Relaxed surfaces of Y2RuCo (Fm-3m)

Miller indices refer to the conventional cell with roughly a = 6.7 Å. A slab's termination, or an adsorbate's site, needn't be the most stable one. Unless it was free, the lattice is the bulk crystal's, which may come from another functional.

A (111) slab (8 Co, 8 Ru and 16 Y atoms, net moment 1.2 μB), relaxed in r2SCAN with the first 12 atoms held:
32
Lattice="4.8111 0 0 0 8.333 0 0 0 30.0308" pbc="T T F"
Y 0 0 12.56
Y 2.406 4.166 12.56
Ru 2.406 1.389 13.542
Ru 0 5.555 13.542
Y 0 2.778 14.524
Y 2.406 6.944 14.524
Co 0 0 15.506
Co 2.406 4.166 15.506
Y 2.406 1.389 16.488
Y 0 5.555 16.488
Ru 0 2.778 17.471
Ru 2.406 6.944 17.471
Y 1.182 3.528 7.952
Y 1.223 7.698 7.952
Co 4.561 1.549 9.098
Co 2.659 5.716 9.103
Ru 3.522 3.608 9.521
Ru 3.694 7.775 9.523
Y 2.111 1.423 10.611
Y 0.295 5.589 10.611
Co 4.64 2.778 11.544
Co 2.575 6.945 11.546
Y 0 0 18.464
Y 2.405 4.167 18.464
Co 2.406 1.389 19.494
Co 4.81 5.556 19.494
Y 0.001 2.778 20.398
Y 2.404 6.944 20.398
Ru 0 0 21.329
Ru 2.406 4.167 21.329
Y 2.407 1.389 22.387
Y 4.809 5.556 22.387

A (311) slab (12 Co, 12 Ru and 24 Y atoms, net moment 2.6 μB), relaxed in r2SCAN:
48
Lattice="8.333 0 0 -2.7777 9.2125 0 0 0 27.6086" pbc="T T F"
Co 3.849 1.179 7.804
Y 3.767 8.548 8.102
Y 5.228 4.181 8.166
Ru 1.371 8.28 8.933
Ru 2.987 3.101 8.951
Y 0.037 2.428 9.118
Y -1.382 7.216 9.108
Co 5.502 1.648 9.614
Co 4.262 6.304 9.741
Y 1.474 5.462 9.984
Y 2.706 0.828 10.469
Ru -1.377 4.606 10.5
Ru 5.456 9.186 10.578
Y 4.197 3.777 11.338
Y 2.804 8.385 11.304
Co 1.359 2.999 11.663
Co 0.014 7.459 11.654
Y 6.962 2.111 12.226
Y 5.575 6.697 12.223
Ru 2.776 5.852 12.747
Ru 4.181 1.274 12.883
Y 0.036 5.013 13.181
Y 1.37 0.438 13.339
Co 5.555 4.187 13.804
Co 4.166 8.794 13.804
Y 1.408 7.937 14.27
Y 2.742 3.362 14.428
Ru -1.403 7.101 14.726
Ru 0.002 2.523 14.862
Y 5.536 1.678 15.385
Y 4.149 6.264 15.382
Co 1.419 5.376 15.945
Co 2.764 0.916 15.955
Y 6.913 4.598 16.27
Y 5.529 9.203 16.305
Ru 2.877 8.401 17.031
Ru 4.155 3.769 17.108
Y 0.072 7.547 17.14
Y 1.303 2.913 17.625
Co 6.849 2.071 17.868
Co 5.608 6.727 17.995
Y 4.16 1.159 18.501
Y 2.741 5.947 18.491
Ru 1.407 0.095 18.676
Ru -0.209 5.274 18.658
Y 5.882 4.194 19.443
Y 4.566 9.04 19.507
Co -1.071 7.196 19.804

A (110) slab (10 Co, 10 Ru and 20 Y atoms), relaxed in r2SCAN:
40
Lattice="8.333 0 0 2.7777 7.8564 0 0 0 24.9221" pbc="T T F"
Y 1.422 0.995 7.63
Y 4.133 2.933 7.63
Y 6.978 4.923 7.63
Y 9.688 6.861 7.63
Co 6.944 1.964 7.813
Co 4.166 5.892 7.813
Ru 4.166 0 7.865
Ru 1.389 3.928 7.865
Ru 0 0 9.948
Ru 5.555 3.928 9.948
Co 2.778 1.964 9.994
Co 8.333 5.892 9.994
Y 5.548 0.985 10.072
Y 8.341 2.943 10.072
Y 2.77 4.913 10.072
Y 5.563 6.872 10.072
Ru 4.166 0 12.461
Y 1.382 0.975 12.461
Co 6.944 1.964 12.461
Y 4.173 2.953 12.461
Ru 1.389 3.928 12.461
Y 6.937 4.903 12.461
Co 4.166 5.892 12.461
Y 9.729 6.881 12.461
Y 5.548 0.985 14.85
Co 2.778 1.964 14.928
Y 8.341 2.943 14.85
Y 2.77 4.913 14.85
Co 8.333 5.892 14.928
Y 5.563 6.872 14.85
Ru 0 0 14.975
Ru 5.555 3.928 14.975
Ru 4.166 0 17.057
Co 6.944 1.964 17.109
Ru 1.389 3.928 17.057
Co 4.166 5.892 17.109
Y 1.422 0.995 17.292
Y 4.133 2.933 17.292
Y 6.978 4.923 17.292
Y 9.688 6.861 17.292

A (331) slab (16 Co, 16 Ru and 32 Y atoms, net moment 2.7 μB), relaxed in r2SCAN:
64
Lattice="9.6221 0 0 2.4055 10.4854 0 0 0 27.7873" pbc="T T F"
Co 9.615 1.489 7.942
Y 2.647 0.76 8.115
Y 6.966 0.763 8.114
Ru 2.404 9.651 8.578
Y 4.766 7.84 8.746
Y 9.666 7.845 8.742
Ru 7.212 9.483 8.737
Co 2.407 6.061 9.316
Co 7.212 6.117 9.285
Y 9.617 4.263 9.421
Y 4.813 4.259 9.45
Ru 2.415 2.734 10.029
Ru 7.205 2.717 10.036
Y 4.806 1.089 10.586
Y 9.626 1.071 10.551
Co 4.822 9.92 10.727
Co 9.61 9.925 10.729
Y 2.403 8.273 11.156
Y 7.219 8.26 11.18
Ru 4.805 6.589 11.379
Ru 9.628 6.593 11.372
Y 2.405 4.955 11.869
Y 7.216 4.955 11.853
Co 4.812 3.372 12.275
Co 9.621 3.374 12.276
Y 2.399 1.654 12.772
Y 7.223 1.655 12.769
Ru 2.408 10.433 13.193
Ru 7.213 10.449 13.197
Y 4.808 8.796 13.536
Y 9.625 8.8 13.538
Co 2.406 7.179 13.89
Co 7.216 7.17 13.897
Y 9.619 5.548 14.249
Y 4.815 5.553 14.251
Ru 2.409 3.9 14.59
Ru 7.214 3.915 14.594
Y 4.818 2.209 15.016
Y 9.616 2.208 15.018
Co 2.404 0.491 15.512
Co 7.217 0.49 15.512
Y 2.406 9.394 15.934
Y 7.217 9.394 15.919
Ru 4.817 7.759 16.409
Ru 9.616 7.755 16.415
Y 2.403 6.088 16.607
Y 7.22 6.075 16.631
Co 4.8 4.429 17.06
Co 9.634 4.424 17.058
Y 2.411 2.774 17.201
Y 7.213 2.792 17.236
Ru 4.802 1.13 17.758
Ru 9.634 1.146 17.751
Y 4.809 10.09 18.337
Y 9.627 10.086 18.366
Co 2.41 8.232 18.502
Co 7.215 8.288 18.471
Y 4.857 6.508 19.041
Y 9.578 6.504 19.045
Ru 2.41 4.866 19.05
Ru 7.218 4.698 19.209
Y 4.569 3.103 19.672
Y 9.872 3.1 19.673
Co 7.224 2.374 19.845

A (111) slab (16 Co, 16 Ru and 32 Y atoms, net moment 0.3 μB), relaxed in r2SCAN with the first 24 atoms held:
64
Lattice="8.333 0 0 0 9.6221 0 0 0 30.0308" pbc="T T F"
Y 0 0 12.56
Y 4.166 2.406 12.56
Y 0 4.811 12.56
Y 4.166 7.217 12.56
Ru 5.555 0 13.542
Ru 1.389 2.406 13.542
Ru 5.555 4.811 13.542
Ru 1.389 7.217 13.542
Y 2.778 0 14.524
Y 6.944 2.406 14.524
Y 2.778 4.811 14.524
Y 6.944 7.217 14.524
Co 0 0 15.506
Co 4.166 2.406 15.506
Co 0 4.811 15.506
Co 4.166 7.217 15.506
Y 5.555 0 16.488
Y 1.389 2.406 16.488
Y 5.555 4.811 16.488
Y 1.389 7.217 16.488
Ru 2.778 0 17.471
Ru 6.944 2.406 17.471
Ru 2.778 4.811 17.471
Ru 6.944 7.217 17.471
Y 3.539 3.63 7.576
Y 7.706 3.587 7.576
Y 3.486 8.448 8.135
Y 7.652 8.391 8.135
Co 5.618 1.541 8.292
Co 1.452 5.676 8.292
Co 1.402 0.339 9.367
Ru 3.533 1.452 9.371
Ru 7.699 5.764 9.371
Co 5.569 6.878 9.367
Ru 7.659 1.475 9.479
Ru 3.492 5.741 9.479
Y 1.484 3.098 10.335
Y 5.65 4.118 10.335
Y 1.391 7.329 10.686
Y 5.558 9.51 10.686
Co 2.725 0.194 11.473
Co 6.892 7.023 11.473
Co 7.099 2.244 11.68
Co 2.933 4.972 11.68
Y 0 0.001 18.463
Y 4.167 2.407 18.464
Y 0 4.809 18.464
Y 4.166 7.216 18.463
Co 5.555 0.001 19.495
Co 1.388 2.405 19.497
Co 5.555 4.811 19.497
Co 1.389 7.216 19.495
Y 2.777 0 20.396
Y 6.944 2.406 20.4
Y 2.777 4.811 20.4
Y 6.944 7.217 20.396
Ru 0 -0.001 21.329
Ru 4.167 2.405 21.331
Ru 0.001 4.812 21.331
Ru 4.166 7.217 21.329
Y 5.555 -0.001 22.388
Y 1.391 2.404 22.388
Y 5.557 4.813 22.388
Y 1.388 7.217 22.388
